Relaxed crystal structures

Zn2Ti3O8 (P63mc), relaxed in r2SCANh:
{"group": "P6_3mc", "cell": {"a": 5.904, "c": 9.314}, "sites": [["Zn", "2b", "1/3", "2/3", 0], ["Zn", "2b", "1/3", "2/3", 0.3877], ["Ti", "6c", 0.1624, 0.8376, 0.6738], ["O", "2a", 0, 0, 0.0665], ["O", "2b", "1/3", "2/3", 0.7846], ["O", "6c", 0.1619, 0.8381, 0.273], ["O", "6c", 0.4823, 0.5177, 0.5519]]}

Zn2Zr3O8 (P63mc), relaxed in r2SCANh:
{"group": "P6_3mc", "cell": {"a": 6.363, "c": 9.26}, "sites": [["Zn", "2b", "1/3", "2/3", 0], ["Zn", "2b", "1/3", "2/3", 0.3671], ["Zr", "6c", 0.1638, 0.8362, 0.6638], ["O", "2a", 0, 0, 0.056], ["O", "2b", "1/3", "2/3", 0.7806], ["O", "6c", 0.1674, 0.8326, 0.2662], ["O", "6c", 0.4849, 0.5151, 0.5362]]}

Mg2Sn3O8 (P63mc), relaxed in r2SCANh:
{"group": "P6_3mc", "cell": {"a": 6.224, "c": 9.305}, "sites": [["Mg", "2b", "1/3", "2/3", 0], ["Mg", "2b", "1/3", "2/3", 0.3736], ["Sn", "6c", 0.1645, 0.8355, 0.6601], ["O", "2a", 0, 0, 0.0465], ["O", "2b", "1/3", "2/3", 0.7797], ["O", "6c", 0.1689, 0.8311, 0.2621], ["O", "6c", 0.4816, 0.5184, 0.5335]]}

Cd2Ti3O8 (P63mc), relaxed in r2SCANh:
{"group": "P6_3mc", "cell": {"a": 6.017, "c": 10.191}, "sites": [["Cd", "2b", "1/3", "2/3", 0], ["Cd", "2b", "1/3", "2/3", 0.4007], ["Ti", "6c", 0.1622, 0.8378, 0.6845], ["O", "2a", 0, 0, 0.0852], ["O", "2b", "1/3", "2/3", 0.7862], ["O", "6c", 0.1561, 0.8439, 0.2761], ["O", "6c", 0.4775, 0.5225, 0.5773]]}

Mg2Ti3O8 (P63mc), relaxed in r2SCANh:
{"group": "P6_3mc", "cell": {"a": 5.901, "c": 9.316}, "sites": [["Mg", "2b", "1/3", "2/3", 0], ["Mg", "2b", "1/3", "2/3", 0.3926], ["Ti", "6c", 0.1628, 0.8372, 0.6724], ["O", "2a", 0, 0, 0.065], ["O", "2b", "1/3", "2/3", 0.7853], ["O", "6c", 0.1632, 0.8368, 0.2708], ["O", "6c", 0.4811, 0.5189, 0.5503]]}

Mg2Zr3O8 (P63mc), relaxed in r2SCANh:
{"group": "P6_3mc", "cell": {"a": 6.362, "c": 9.261}, "sites": [["Mg", "2b", "1/3", "2/3", 0], ["Mg", "2b", "1/3", "2/3", 0.3719], ["Zr", "6c", 0.1643, 0.8357, 0.6591], ["O", "2a", 0, 0, 0.0507], ["O", "2b", "1/3", "2/3", 0.7792], ["O", "6c", 0.1709, 0.8291, 0.2563], ["O", "6c", 0.4811, 0.5189, 0.5289]]}
